Relaxed structures: amorphous SiO2/HfO2 with an oxide layer of 75% Ba and 25% Sm

Each slab has the added oxide between SiO2 below and HfO2 above. Learned potentials melted, quenched and relaxed it. DFT then relaxed only its middle, for up to 12 steps.

A slab (Ba6Hf24O105Si24Sm2), relaxed in r2SCAN:
161
Lattice="10.5 0 0 0 10.5 0 0 0 30" pbc="T T F"
O 9.89 1.242 5.413
O 2.17 0.05 5.453
O 4.675 0.869 5.479
O 7.197 1.579 5.656
O 4.207 8.718 5.815
O 5.341 3.475 5.934
Si 0.76 0.581 6.106
Si 3.661 10.243 6.083
Si 5.706 1.906 6.198
O 4.379 6.017 6.193
O 2.787 3.875 6.295
Si 8.631 1.666 6.406
Si 4.265 4.461 6.648
Si 4.683 7.5 6.805
O 0.191 9.733 6.813
O 1.183 1.843 7.031
O 8.65 3.185 6.995
O 0.354 4.46 6.964
O 6.298 7.531 7.067
Si 1.56 3.396 7.243
O 8.454 5.859 7.37
O 8.646 0.603 7.648
Si 9.352 4.511 7.599
O 3.704 10.429 7.709
O 5.608 1.663 7.815
Si 7.62 7.162 7.954
O 8.622 8.437 7.951
Si 9.533 9.768 7.955
O 3.813 7.754 8.161
O 4.452 4.374 8.272
Si 4.726 0.668 8.739
O 2.054 3.38 8.788
O 9.582 4.357 9.195
O 10.46 9.559 9.257
Si 3.562 3.437 9.359
O 6.929 6.924 9.439
Si 3.169 8.101 9.587
O 5.742 10.255 9.607
O 4.048 1.882 9.65
O 1.616 7.639 9.822
O 2.742 9.675 9.997
Si 1.128 9.219 10.37
O 9.866 2.15 10.475
O 4.356 7.606 10.609
Si 9.851 3.771 10.676
O 8.319 0.1 10.844
Si 5.999 7.28 10.758
O 3.471 4.096 10.857
Si 6.727 10.265 10.986
O 0.804 4.308 11.189
Si 9.679 0.854 11.429
O 6.638 8.665 11.391
O 0.516 10.397 11.372
O 8.715 4.278 11.681
O 6.043 6.103 11.834
Si 2.161 3.703 11.878
O 6.064 0.808 11.982
O 2.032 2.104 12.068
O 1.712 8.442 12.222
Ba 6.487 3.406 12.29
Ba 3.544 0.074 12.413
O 9.552 1.376 12.964
Ba 8.435 6.58 12.99
Ba 3.428 6.661 13.242
O 9.662 8.775 13.175
O 2.336 4.329 13.359
Si 0.725 8.825 13.476
Sm 0.961 2.052 14.113
O 1.178 10.255 14.144
O 1.035 7.569 14.613
O 6.502 8.053 14.647
O 3.466 1.474 14.679
O 5.811 2.83 14.893
O 7.378 4.906 14.924
O 3.903 8.748 14.905
Ba 8.559 10.33 14.865
O 5.762 0.132 14.954
Si 4.926 1.524 15.342
Si 5.409 9.035 15.332
O 9.117 7.421 15.667
Si 6.878 3.684 15.878
Si 0.187 7.273 16.014
O 10.492 1.473 16.182
O 8.02 2.585 16.244
Sm 7.165 6.7 16.401
Ba 2.344 10.322 16.503
O 0.484 5.875 16.793
O 4.85 1.542 16.932
O 5.745 8.811 16.941
O 0.587 8.509 17.016
O 6.099 4.487 17.102
Hf 9.389 2.087 17.71
O 8.713 4.043 18.36
O 9.271 10.45 18.424
O 0.578 3.237 18.493
O 3.653 3.474 18.634
Hf 10.394 5.142 18.622
O 6.493 6.8 18.567
O 3.977 6.91 18.636
O 9.31 7.049 18.637
O 3.807 10.162 18.59
O 7.515 1.755 18.809
Hf 5.178 1.7 18.864
Hf 10.302 8.792 18.865
Hf 5.245 5.09 19.034
Hf 5.295 8.647 18.969
O 1.463 1.205 19.631
O 5.975 0.077 19.662
O 5.897 3.28 19.788
O 1.526 5.285 19.814
O 1.557 8.605 19.783
Hf 2.23 3.132 19.868
Hf 7.95 0.063 20.117
Hf 7.874 3.482 20.168
Hf 2.769 6.859 20.201
Hf 7.914 6.877 20.178
O 6.925 8.601 20.211
Hf 2.726 10.367 20.226
O 6.767 5.286 20.447
O 3.835 1.646 20.577
O 9.323 5.177 20.589
O 9.325 8.831 20.643
O 9.036 1.765 20.714
O 4.029 5.319 20.688
O 4.02 8.595 20.686
O 8.03 3.447 22.299
O 2.779 3.453 22.303
O 2.772 6.962 22.307
O 8.024 6.957 22.3
O 2.77 10.46 22.304
O 8.02 10.457 22.297
O 0.057 3.454 22.491
O 5.307 3.455 22.491
O 0.05 6.956 22.498
O 5.299 6.957 22.501
O 0.048 10.458 22.498
O 5.298 10.456 22.499
Hf 4.185 1.707 22.786
Hf 9.435 1.706 22.783
Hf 4.19 5.204 22.788
Hf 9.441 5.202 22.782
Hf 4.183 8.708 22.792
Hf 9.435 8.707 22.784
Hf 1.523 3.454 23.885
Hf 6.774 3.452 23.882
Hf 1.521 6.957 23.889
Hf 6.773 6.955 23.884
Hf 1.519 10.458 23.888
Hf 6.771 10.455 23.884
O 0.371 1.71 24.313
O 2.814 1.707 24.261
O 5.623 1.708 24.312
O 8.064 1.701 24.257
O 0.377 5.204 24.311
O 2.817 5.205 24.256
O 5.629 5.203 24.312
O 8.068 5.201 24.25
O 0.371 8.707 24.311
O 2.812 8.712 24.264
O 5.624 8.706 24.314
O 8.064 8.707 24.255

A slab (Ba6Hf24O105Si24Sm2), relaxed in r2SCAN:
161
Lattice="10.5 0 0 0 10.5 0 0 0 30" pbc="T T F"
O 2.688 8.373 5.417
O 8.114 7.74 5.514
O 5.634 8.903 5.457
O 8.917 5.226 5.749
O 0.233 7.231 5.739
O 9.83 2.774 5.962
O 2.514 5.866 6.087
Si 4.132 8.754 6.119
O 1.936 1.716 6.237
O 7.098 3.295 6.166
Si 9.237 6.753 6.177
Si 1.753 7.309 6.264
Si 7.04 8.724 6.261
O 4.581 2.198 6.427
O 4.945 4.82 6.407
Si 8.638 3.799 6.463
O 7.721 10.191 6.48
O 3.812 10.216 6.727
O 10.269 0.332 6.833
Si 0.407 1.832 6.789
Si 5.612 3.394 6.831
Si 3.354 1.25 6.938
Si 3.883 5.871 6.982
O 4.424 7.41 7.007
Si 8.854 0.055 7.593
O 9.16 6.843 7.8
O 6.888 8.104 7.783
O 1.863 7.658 7.884
O 8.757 3.938 8.089
O 0.353 2.418 8.327
O 8.46 1.379 8.443
O 5.71 3.415 8.435
O 3.043 1.366 8.507
O 3.432 5.638 8.537
O 9.001 9.326 8.637
Si 8.254 7.881 8.654
Si 9.342 2.672 8.921
Si 2.546 6.866 9.162
Si 3.035 1.902 10.046
Si 5.804 3.057 10.021
O 1.149 6.77 10.101
O 7.904 7.271 10.075
O 3.498 7.733 10.152
O 2.231 3.222 10.312
O 4.645 2.023 10.377
O 7.056 2.052 10.413
O 9.441 2.899 10.517
O 5.941 4.285 11.042
Ba 6.058 10.032 11
O 2.76 0.582 11.051
O 10.37 9.258 11.121
Si 0.511 7.773 11.292
Si 8.292 2.214 11.468
Si 8.15 7.127 11.715
Si 3.328 7.505 11.802
O 8.665 0.708 11.905
O 9.785 6.861 11.868
Ba 1.232 4.547 12.077
O 3.509 6.014 12.273
O 1.781 7.936 12.277
O 7.543 8.447 12.321
O 7.495 5.82 12.377
O 4.318 8.661 12.378
Si 9.965 10.257 12.4
Si 6.653 4.441 12.541
O 0.624 0.886 12.573
Si 2.271 0.918 12.583
O 7.813 3.22 12.613
O 2.718 2.417 13.077
O 5.508 0.183 13.534
O 2.826 10.315 13.707
O 5.764 4.3 13.829
O 9.776 9.446 13.751
Si 4.331 9.602 13.783
O 1.319 4.788 14.716
Ba 3.849 6.057 14.886
Ba 7.444 9.047 14.89
O 4.614 8.622 14.994
Sm 2.093 2.696 15.247
O 0.02 1.855 15.361
Ba 5.727 2.218 15.512
Ba 0.866 9.671 15.809
O 8.189 1.045 16.324
O 3.695 3.907 16.313
Sm 0.28 5.893 16.309
Si 9.395 2.166 16.432
O 9.049 7.482 16.375
O 2.856 0.926 16.495
O 8.981 3.741 16.599
O 2.059 7.28 16.59
O 9.958 1.781 17.965
O 7.082 9.32 17.975
O 7.064 5.84 18.053
O 4.28 6.008 18.149
O 4.62 2.274 18.207
Hf 3.382 4.075 18.246
O 4.324 9.348 18.199
O 9.63 9.38 18.231
O 1.831 9.479 18.194
O 9.579 5.88 18.324
Hf 3.034 7.741 18.306
Hf 8.353 7.652 18.293
Hf 8.235 0.463 18.445
Hf 3.09 0.669 18.443
O 7.371 2.41 18.395
O 1.631 5.179 18.415
Hf 8.219 4.269 18.527
O 2.024 2.596 18.657
Hf 0.414 2.14 19.749
Hf 5.676 5.949 19.686
Hf 0.485 9.344 19.728
Hf 5.68 9.314 19.691
Hf 5.821 2.33 19.783
Hf 0.401 5.937 19.79
O 1.614 7.555 19.775
O 6.854 0.504 19.932
O 6.859 7.615 19.854
O 1.598 0.556 20.034
O 6.846 4.219 20.032
O 9.787 3.997 20.064
O 4.302 4.128 20.132
O 4.362 0.607 20.2
O 9.536 0.595 20.178
O 4.319 7.618 20.185
O 9.593 7.612 20.152
O 0.232 2.339 21.848
O 5.481 2.347 21.846
O 0.236 5.841 21.846
O 5.487 5.839 21.846
O 0.235 9.338 21.848
O 5.486 9.337 21.849
O 2.956 2.34 22.043
O 8.206 2.34 22.042
O 2.962 5.842 22.038
O 8.211 5.841 22.045
O 2.959 9.341 22.044
O 8.209 9.339 22.04
Hf 4.072 0.591 22.332
Hf 9.323 0.59 22.332
Hf 4.074 4.091 22.33
Hf 9.323 4.09 22.331
Hf 4.078 7.591 22.332
Hf 9.327 7.59 22.333
Hf 1.486 2.339 23.432
Hf 6.735 2.34 23.43
Hf 1.493 5.84 23.427
Hf 6.74 5.84 23.432
Hf 1.49 9.338 23.432
Hf 6.743 9.338 23.43
O 0.195 0.591 23.805
O 5.446 0.596 23.801
O 0.196 4.093 23.802
O 5.443 4.093 23.806
O 0.202 7.591 23.805
O 5.451 7.589 23.806
O 2.636 0.589 23.859
O 7.886 0.589 23.855
O 2.636 4.091 23.853
O 7.885 4.089 23.856
O 2.642 7.589 23.855
O 7.892 7.591 23.857

A slab (Ba6Hf24O105Si24Sm2), relaxed in r2SCAN:
161
Lattice="10.5 0 0 0 10.5 0 0 0 30" pbc="T T F"
O 8.064 9.692 5.376
O 6.904 7.275 5.617
O 8.141 2.042 5.817
O 1.685 6.778 5.887
O 9.667 7.594 5.891
O 1.143 9.414 5.881
O 4.306 6.373 6.013
Si 8.178 8.204 6.081
O 1.596 1.596 6.194
O 2.412 4.269 6.255
Si 8.206 0.493 6.37
Si 0.683 7.931 6.415
Si 2.838 5.842 6.54
O 10.346 3.455 6.569
Si 5.647 7.048 6.669
Si 0.858 0.258 6.763
Si 1.409 3.101 6.828
O 9.749 0.4 6.885
Si 8.802 3.103 6.894
O 8.108 4.556 7.069
O 5.395 8.51 7.399
O 6.993 0.261 7.465
O 4.258 0.969 7.468
O 7.948 8.412 7.701
O 6.148 6.028 7.817
O 0.767 7.976 8.045
O 2.857 6.079 8.134
Si 6.639 9.309 8.134
O 8.52 2.298 8.29
O 1.36 10.481 8.285
O 1.627 2.932 8.415
Si 7.375 5.182 8.386
Si 4.603 1.383 8.89
Si 0.899 9.18 9.136
O 6.852 3.969 9.32
O 6.138 1.54 9.445
O 4.041 2.892 9.409
O 8.427 5.868 9.428
Si 7.419 2.458 9.455
Si 2.471 3.106 9.717
O 6.334 9.37 9.678
Si 2.865 6.117 9.765
O 9.949 9.226 9.908
O 4.059 0.423 10.149
O 2.446 4.603 10.342
O 4.425 6.328 10.413
O 1.892 7.158 10.419
O 1.813 9.652 10.509
O 2.049 1.968 10.814
Si 2.68 0.444 10.945
O 8.008 2.197 10.95
Si 8.434 5.934 11.054
Si 6.421 9.551 11.24
O 9.43 7.122 11.425
Si 9.503 8.742 11.381
O 6.858 6.191 11.498
O 7.935 9.152 11.636
Si 5.34 6.81 11.695
Ba 4.736 3.763 11.83
O 9.099 4.705 11.936
O 5.425 8.437 11.899
O 6.231 0.45 12.026
Si 7.292 1.684 12.318
O 2.985 0.25 12.551
Ba 2.06 8.066 12.703
O 10.288 9.14 12.704
O 4.687 6.214 13.036
O 8.497 0.996 13.185
O 6.546 2.764 13.204
Si 9.502 4.734 13.528
O 0.616 1.43 13.563
O 2.797 3.409 13.63
O 0.614 4.893 14.02
Hf 2.551 1.403 14.132
Si 9.654 1.705 14.083
O 9.193 3.261 14.199
O 8.713 5.929 14.216
Ba 8.019 9.127 14.299
Si 1.829 4.07 14.767
O 4.261 1.579 15.257
O 9.41 0.977 15.539
O 2.208 10.414 15.613
O 1.558 2.718 15.727
Ba 4.939 6.042 15.658
Ba 6.861 2.507 15.928
O 2.583 4.944 15.912
O 10.12 8.638 15.929
Sm 9.161 6.538 16.324
O 7.176 7.501 16.272
O 6.347 10.365 16.331
O 4.396 8.569 16.375
Hf 0.329 10.336 16.383
Hf 4.172 0.065 16.561
O 8.094 4.623 16.952
Hf 2.93 3.242 17.344
O 4.809 3.805 17.386
Hf 6.16 8.692 17.475
O 3.216 1.28 17.993
O 0.012 10.484 18.295
O 9.431 6.412 18.542
O 5.059 10.225 18.468
O 10.407 3.444 18.613
O 4.961 7.228 18.656
Hf 8.597 4.349 18.782
O 7.281 2.844 18.99
O 2.647 3.836 19.16
O 7.266 8.499 19.231
O 1.751 6.679 19.309
Sm 5.337 3.786 19.683
Hf 3.746 0.35 19.831
O 7.148 5.396 19.886
O 2.325 9.303 19.915
Hf 10.498 6.946 20.039
Hf 3.429 7.407 19.97
Ba 7.463 0.543 20.079
Hf 0.628 0.017 20.162
Hf 0.964 3.283 20.201
Hf 6.33 7.106 20.243
O 2.039 1.478 20.272
O 10.021 1.718 20.717
O 4.866 1.759 20.675
O 10.141 5.103 20.724
O 4.55 5.782 20.703
O 10.008 8.847 20.695
O 4.71 8.84 20.76
O 0.818 0.089 22.347
O 0.818 3.595 22.348
O 0.822 7.091 22.348
O 6.067 0.095 22.355
O 6.073 3.592 22.356
O 6.073 7.085 22.353
O 3.542 0.094 22.55
O 8.788 0.092 22.54
O 3.543 3.591 22.541
O 3.546 7.091 22.549
O 8.794 7.095 22.545
O 8.794 3.596 22.552
Hf 4.658 1.844 22.839
Hf 9.903 1.842 22.828
Hf 4.66 5.341 22.836
Hf 9.909 5.346 22.833
Hf 4.656 8.843 22.836
Hf 9.907 8.845 22.83
Hf 2.067 0.091 23.934
Hf 7.321 0.091 23.936
Hf 2.07 3.591 23.932
Hf 7.322 3.593 23.943
Hf 2.07 7.091 23.936
Hf 7.323 7.092 23.938
O 0.771 1.842 24.3
O 6.024 1.846 24.315
O 0.772 5.347 24.311
O 6.024 5.341 24.314
O 0.775 8.844 24.305
O 6.027 8.841 24.306
O 3.212 1.846 24.36
O 8.466 1.837 24.356
O 3.214 5.337 24.355
O 8.468 5.347 24.361
O 3.216 8.841 24.36
O 8.469 8.844 24.358

A slab (Ba6Hf24O105Si24Sm2), relaxed in r2SCAN:
161
Lattice="10.5 0 0 0 10.5 0 0 0 30" pbc="T T F"
O 3.106 8.949 5.319
O 0.48 10.253 5.348
O 5.95 8.423 5.47
O 4.925 0.256 5.799
O 8.492 9.428 5.906
O 8.967 1.576 6.048
Si 4.584 9.181 5.996
Si 1.683 9.349 6.042
O 7.892 6.78 6.145
Si 9.61 0.079 6.226
Si 7.364 8.308 6.314
O 0.907 7.991 6.435
O 6.48 2.259 6.562
O 8.209 4.13 6.738
O 10.202 5.732 6.857
Si 5.309 1.259 7.003
Si 8.014 2.541 6.97
Si 8.597 5.654 7.089
O 3.987 2.076 7.372
O 2.145 10.183 7.354
Si 0.682 6.831 7.513
O 4.511 8.769 7.591
O 10.131 0.107 7.783
O 2.105 6.207 7.885
O 7.072 8.589 7.897
Si 1.116 0.447 8.347
O 5.833 0.377 8.266
O 1.533 2.036 8.332
O 8.243 2.182 8.542
Si 5.747 9.278 8.536
Si 3.064 2.583 8.57
O 3.358 4.165 8.637
O 8.265 6.064 8.638
O 0.012 7.313 8.918
Si 2.675 5.5 9.205
Si 9.201 6.816 9.706
O 3.616 1.656 9.776
O 1.411 0.118 9.948
Si 8.11 2.793 10.038
O 1.342 4.821 10.028
O 5.576 8.846 10.066
O 7.178 4.021 10.206
O 3.504 6.351 10.216
O 9.715 3.111 10.455
Si 2.743 0.712 10.746
O 9.663 5.733 10.914
O 8.594 7.768 10.874
Si 0.138 4.353 10.99
O 7.65 1.549 11.053
O 3.558 9.977 11.339
Ba 5.759 5.626 11.367
Si 4.969 9.161 11.578
O 2.399 1.796 11.925
O 5.128 2.155 12.014
Si 6.467 1.279 12.153
Si 9.116 6.875 12.238
O 6.065 10.221 12.215
O 4.701 7.878 12.447
O 0.457 4.149 12.524
O 3.672 4.218 12.517
Ba 2.391 6.361 12.645
Si 3.687 2.648 12.652
Ba 10.188 1.678 12.819
O 7.963 6.139 13.012
O 10.411 7.364 13.001
O 7.225 1.737 13.537
O 3.595 2.066 14.156
O 1.23 0.63 14.445
Si 2.47 1.403 15.144
Si 7.619 1.635 15.104
Ba 9.052 5.441 15.337
O 8.022 0.089 15.378
O 8.902 2.555 15.366
O 6.299 8.622 15.472
Ba 1.091 8.767 15.572
O 9.02 8.054 15.725
O 2.526 5.958 15.828
O 6.292 2.019 16.038
O 1.789 2.664 15.963
Si 7.799 9.027 15.953
O 3.254 0.349 16.064
Ba 5.026 6.582 16.528
Sm 5.267 10.288 16.686
O 4.338 3.847 16.779
O 6.977 4.449 16.944
Si 5.823 3.3 17.038
Hf 2.288 4.428 16.977
Sm 10.326 2.05 17.143
O 0.238 4.532 17.132
O 0.327 10.326 17.339
O 7.468 9.361 17.534
O 4.156 8.739 17.763
O 6.012 2.779 18.573
O 1.473 2.978 18.714
O 9.088 3.253 18.886
O 2.046 5.586 18.874
O 5.797 5.77 18.945
O 8.937 5.802 19.037
O 5.569 0.151 19.101
O 9.082 0.724 19.067
O 2.21 0.534 19.194
Hf 7.323 4.418 19.177
Hf 0.206 4.571 19.247
Hf 0.398 9.983 19.253
Hf 3.639 9.625 19.471
Hf 7.568 9.807 19.453
O 1.743 8.487 19.583
O 9.394 8.708 19.787
O 7.036 8.107 20.389
Hf 5.498 1.8 20.513
Hf 2.072 2.068 20.521
O 3.865 2.879 20.471
Hf 2.273 6.758 20.515
Hf 9.069 2.02 20.648
Hf 5.518 6.716 20.636
Hf 8.872 6.999 20.623
O 4.005 8.037 20.587
O 7.243 3.042 20.725
O 0.271 3.243 20.889
O 0.31 6.044 20.921
O 0.305 0.599 21.029
O 3.948 0.392 21.118
O 7.388 0.516 21.084
O 3.836 5.619 21.131
O 7.333 5.637 21.08
O 2.085 1.652 22.722
O 5.586 1.652 22.726
O 9.086 1.653 22.725
O 2.087 6.904 22.731
O 5.586 6.9 22.729
O 9.089 6.904 22.728
O 2.089 4.377 22.921
O 5.588 4.373 22.922
O 9.089 4.377 22.925
O 2.089 9.625 22.924
O 5.589 9.623 22.92
O 9.088 9.625 22.922
Hf 0.337 0.24 23.207
Hf 3.84 0.238 23.206
Hf 7.339 0.24 23.209
Hf 0.339 5.492 23.213
Hf 3.839 5.491 23.211
Hf 7.339 5.489 23.21
Hf 2.088 2.902 24.308
Hf 5.588 2.901 24.312
Hf 9.088 2.902 24.311
Hf 2.087 8.154 24.316
Hf 5.588 8.153 24.312
Hf 9.088 8.153 24.313
O 0.338 1.607 24.678
O 3.838 1.606 24.676
O 7.339 1.606 24.683
O 0.341 4.047 24.735
O 3.838 4.048 24.736
O 7.337 4.047 24.737
O 0.337 6.858 24.687
O 3.84 6.857 24.684
O 7.338 6.857 24.682
O 0.337 9.301 24.735
O 3.839 9.299 24.736
O 7.336 9.298 24.736

A slab (Ba6Hf24O105Si24Sm2), relaxed in r2SCAN:
161
Lattice="10.5 0 0 0 10.5 0 0 0 30" pbc="T T F"
O 5.563 3.87 5.419
O 8.309 4.967 5.433
O 2.836 3.386 5.653
O 0.028 6.51 5.692
O 0.514 9.245 5.808
O 0.252 3.848 5.916
O 1.137 1.319 6.11
Si 7.028 4.199 6.12
Si 9.777 5.136 6.155
O 6.629 0.207 6.313
O 9.182 0.542 6.332
O 7.637 2.713 6.329
Si 4.324 3.213 6.295
O 4.456 1.588 6.423
Si 1.472 2.885 6.389
Si 0.607 7.782 6.522
O 4.326 9.26 6.472
Si 0.201 0.11 6.643
Si 7.81 1.194 6.828
O 2.194 7.564 6.841
Si 5.103 0.162 6.865
O 6.644 5.121 7.416
Si 3.623 8.075 7.411
O 4.559 6.758 7.625
O 4.365 4.037 7.717
O 9.522 5.233 7.742
O 10.154 7.907 7.846
O 1.792 2.909 7.981
Si 5.218 5.362 8.184
O 0.399 10.289 8.265
O 7.838 1.337 8.43
O 5.194 0.178 8.473
O 3.38 8.829 8.837
Si 9.503 4.388 9.072
Si 10.381 8.952 9.078
Si 1.944 3.68 9.431
O 8.228 3.6 9.49
Si 4.4 9.838 9.602
O 2.781 4.972 9.657
O 5.586 5.385 9.722
O 0.338 4.154 9.817
Si 8.224 1.908 9.9
O 8.935 8.824 9.866
O 0.968 8.784 10.256
O 5.479 8.927 10.418
O 3.665 0.317 10.61
O 9.561 1.494 10.571
O 2.206 2.522 10.558
O 7.945 6.391 10.59
O 6.946 1.804 10.909
Si 6.524 5.656 10.969
Si 8.588 7.832 11.102
Si 3.299 1.662 11.447
O 4.604 2.691 11.484
O 6.715 4.308 11.801
O 9.986 7.393 11.808
Si 0.843 8.352 11.812
Si 6.155 2.768 11.932
O 5.682 6.696 11.885
Si 5.82 8.314 11.857
O 7.452 8.542 12.085
O 2.321 7.75 12.172
Ba 3.099 4.948 12.321
O 2.733 1.364 12.871
Ba 0.235 1.811 12.93
O 0.466 9.502 12.915
O 4.806 8.875 12.993
O 6.404 2.397 13.471
Si 3.371 8.063 13.461
O 1.231 4.134 13.836
O 3.794 6.69 14.07
O 2.528 9.098 14.356
O 4.279 3.699 14.531
Si 0.856 8.976 14.483
O 0.326 7.5 14.676
Sm 7.098 0.065 14.917
Si 5.718 3.042 14.95
O 8.976 1.071 14.958
Ba 9.616 5.126 15.128
Hf 2.254 3.669 15.546
O 5.709 1.584 15.699
O 1.28 1.978 15.67
O 6.745 4.08 15.655
O 0.526 9.935 15.712
Ba 3.378 0.443 16.139
Ba 5.447 6.588 16.104
O 7.08 8.979 16.341
Hf 10.099 1.188 16.589
O 1.027 4.744 16.629
O 3.518 8.066 16.907
O 3.542 3.023 17.005
O 9.456 3.029 16.952
Ba 0.843 7.782 17.357
O 8.888 0.208 18.003
Sm 7.495 3.793 18.143
O 5.497 5.086 18.314
O 9.277 5.288 18.307
O 8.986 7.865 18.338
O 5.822 7.683 18.424
Hf 7.422 8.996 18.423
O 2.344 9.947 18.358
O 5.437 10.264 18.354
Hf 0.217 3.826 18.553
Hf 4.05 8.745 18.636
O 0.738 1.755 18.702
Hf 4.095 3.633 18.798
O 2.196 4.532 18.79
O 5.917 2.537 19.076
O 9.017 2.776 19.56
O 0.597 7.199 19.843
Hf 2.057 0.627 19.886
Hf 9.232 0.903 19.908
O 3.58 1.971 19.85
Hf 9.111 6.505 19.948
O 3.704 7.236 19.888
Hf 5.435 0.885 19.997
Hf 5.772 6.288 20.005
Hf 2.115 5.982 20.152
O 7.392 10.448 20.24
O 7.386 5.033 20.339
O 7.399 7.617 20.274
O 0.328 4.721 20.491
O 3.868 10.02 20.49
O 0.319 10.27 20.506
O 4.036 4.819 20.551
O 2.123 0.801 22.124
O 5.628 0.798 22.123
O 9.126 0.802 22.124
O 2.132 6.051 22.137
O 5.631 6.05 22.137
O 9.133 6.056 22.143
O 2.127 3.524 22.328
O 5.63 3.523 22.325
O 9.129 3.528 22.332
O 2.131 8.771 22.32
O 5.63 8.769 22.321
O 9.13 8.774 22.329
Hf 0.38 4.642 22.625
Hf 3.879 4.639 22.617
Hf 7.379 4.642 22.622
Hf 0.381 9.89 22.605
Hf 3.88 9.888 22.603
Hf 7.379 9.887 22.607
Hf 2.126 2.049 23.712
Hf 5.628 2.049 23.71
Hf 9.127 2.049 23.713
Hf 2.133 7.305 23.719
Hf 5.63 7.303 23.72
Hf 9.133 7.306 23.725
O 0.375 0.755 24.08
O 3.878 0.756 24.075
O 7.376 0.755 24.08
O 0.377 3.196 24.146
O 3.877 3.197 24.141
O 7.376 3.197 24.144
O 0.388 6.009 24.1
O 3.883 6.008 24.092
O 7.38 6.008 24.097
O 0.384 8.452 24.139
O 3.881 8.453 24.14
O 7.379 8.451 24.141

A slab (Ba6Hf24O105Si24Sm2), relaxed in r2SCAN:
161
Lattice="10.5 0 0 0 10.5 0 0 0 30" pbc="T T F"
O 8.124 0.929 5.418
O 9.106 3.44 5.619
O 7.974 6.078 5.562
O 7.489 8.835 5.635
O 5.513 0.102 5.731
O 0.269 1.223 5.69
Si 9.298 1.867 6.056
Si 7.098 10.354 6.08
O 2.879 0.58 6.23
O 4.642 2.486 6.323
Si 8.251 4.642 6.341
Si 7.268 7.373 6.316
O 5.643 7.14 6.355
O 6.774 4.021 6.54
O 1.047 9.253 6.495
Si 1.318 0.357 6.611
Si 4.408 0.924 6.615
O 4.247 4.987 6.577
O 2.831 7.26 6.674
Si 5.257 3.793 7.009
Si 4.265 6.544 6.998
Si 1.547 7.996 7.401
O 7.22 0.104 7.692
O 9.171 1.807 7.676
O 9.016 5.047 7.73
O 0.276 7.023 7.684
O 8.074 7.434 7.749
O 1.049 0.831 8.148
O 4.71 0.629 8.205
Si 9.333 6.546 8.304
O 5.75 8.758 8.508
O 5.366 3.629 8.622
O 4.401 6.579 8.62
Si 6.03 10.327 8.745
Si 10.263 1.562 8.829
O 2.059 8.61 8.809
O 2.837 3.448 9.182
O 0.211 3.044 9.261
Si 5.022 7.736 9.553
O 1.225 5.388 9.748
Si 4.337 3.537 9.856
Si 1.445 3.804 9.918
O 9.509 6.677 9.923
O 9.933 0.651 10.149
O 6.317 0.225 10.258
Si 2.28 8.766 10.356
O 6.097 7.001 10.513
O 3.889 8.458 10.542
Si 0.387 6.357 10.736
O 4.598 2.224 10.773
O 4.534 4.849 10.802
O 1.398 7.586 11.047
O 1.738 10.1 11.078
Si 5.8 1.28 11.409
O 1.432 3.496 11.522
Si 5.665 5.791 11.515
Si 0.154 0.127 11.56
O 7.078 2.238 11.676
O 6.91 4.84 11.959
O 9.272 3.561 12.137
O 0.227 5.676 12.197
O 9.925 9.293 12.195
Si 7.702 3.482 12.489
Si 0.26 4.044 12.565
O 5.218 0.509 12.66
O 0.404 1.21 12.671
O 5.116 6.467 12.87
Ba 2.84 1.554 13.297
Ba 2.535 7.427 13.493
O 3.672 3.9 13.776
Si 9.517 9.161 13.828
Ba 6.307 9.041 13.97
O 7.422 3.418 14.072
O 0.651 3.791 14.082
O 8.584 10.424 14.174
Sm 5.501 4.74 14.316
O 8.725 7.836 14.283
O 0.584 9.133 14.551
Ba 9.418 1.956 15.318
O 4.173 8.325 15.301
Sm 2.368 4.355 15.571
O 1.933 6.518 15.717
O 1.529 0.725 15.856
O 4.496 5.606 16.049
Si 0.868 9.74 16.066
O 3.726 2.653 16.475
Hf 3.46 7.24 16.737
O 9.875 9.824 16.699
O 1.862 8.885 17.038
Ba 8.86 7.2 17.054
O 1.209 3.386 17.288
Hf 2.388 1.698 17.496
O 8.445 1.673 18.066
Ba 5.266 4.148 18.109
O 7.409 9.494 18.116
O 6.499 6.879 18.364
O 3.599 0.371 18.538
O 3.093 5.608 18.454
O 0.79 0.652 18.58
O 3.92 8.175 18.631
Hf 9.155 10.269 18.58
O 0.169 6.038 18.712
O 7.621 4.371 19.062
Hf 1.331 4.466 19.062
Hf 2.062 9.314 19.14
Hf 5.847 8.73 19.155
O 0.071 8.837 19.217
O 2.502 2.57 19.553
Hf 8.004 2.583 19.715
O 5.942 2.218 19.777
O 10.272 3.23 19.815
O 8.477 7.769 20.027
Hf 7.225 6.135 20.227
Hf 4.245 1.274 20.257
Hf 3.728 6.528 20.286
O 9.227 0.721 20.434
Hf 0.654 1.572 20.371
Hf 10.358 7.082 20.384
O 2.039 7.762 20.416
O 5.375 10.209 20.624
O 5.36 5.126 20.675
O 5.581 7.574 20.674
O 2.18 0.109 20.77
O 2.123 5.153 20.799
O 9.101 5.46 20.882
O 0.327 1.203 22.398
O 3.827 1.21 22.395
O 7.327 1.211 22.397
O 0.331 6.453 22.402
O 3.828 6.462 22.4
O 7.327 6.463 22.402
O 0.329 3.928 22.593
O 3.828 3.936 22.596
O 7.331 3.937 22.59
O 0.328 9.177 22.583
O 3.829 9.184 22.597
O 7.327 9.184 22.596
Hf 2.078 5.049 22.885
Hf 5.579 5.053 22.881
Hf 9.082 5.051 22.884
Hf 2.077 10.298 22.877
Hf 5.577 10.301 22.882
Hf 9.079 10.3 22.878
Hf 0.327 2.46 23.983
Hf 3.827 2.463 23.981
Hf 7.328 2.467 23.979
Hf 0.328 7.715 23.982
Hf 3.827 7.713 23.986
Hf 7.327 7.716 23.987
O 2.076 1.168 24.349
O 5.575 1.173 24.352
O 9.077 1.17 24.35
O 2.076 3.61 24.413
O 5.58 3.613 24.405
O 9.078 3.612 24.41
O 2.08 6.42 24.356
O 5.576 6.422 24.355
O 9.078 6.422 24.355
O 2.073 8.862 24.408
O 5.578 8.864 24.414
O 9.082 8.864 24.406
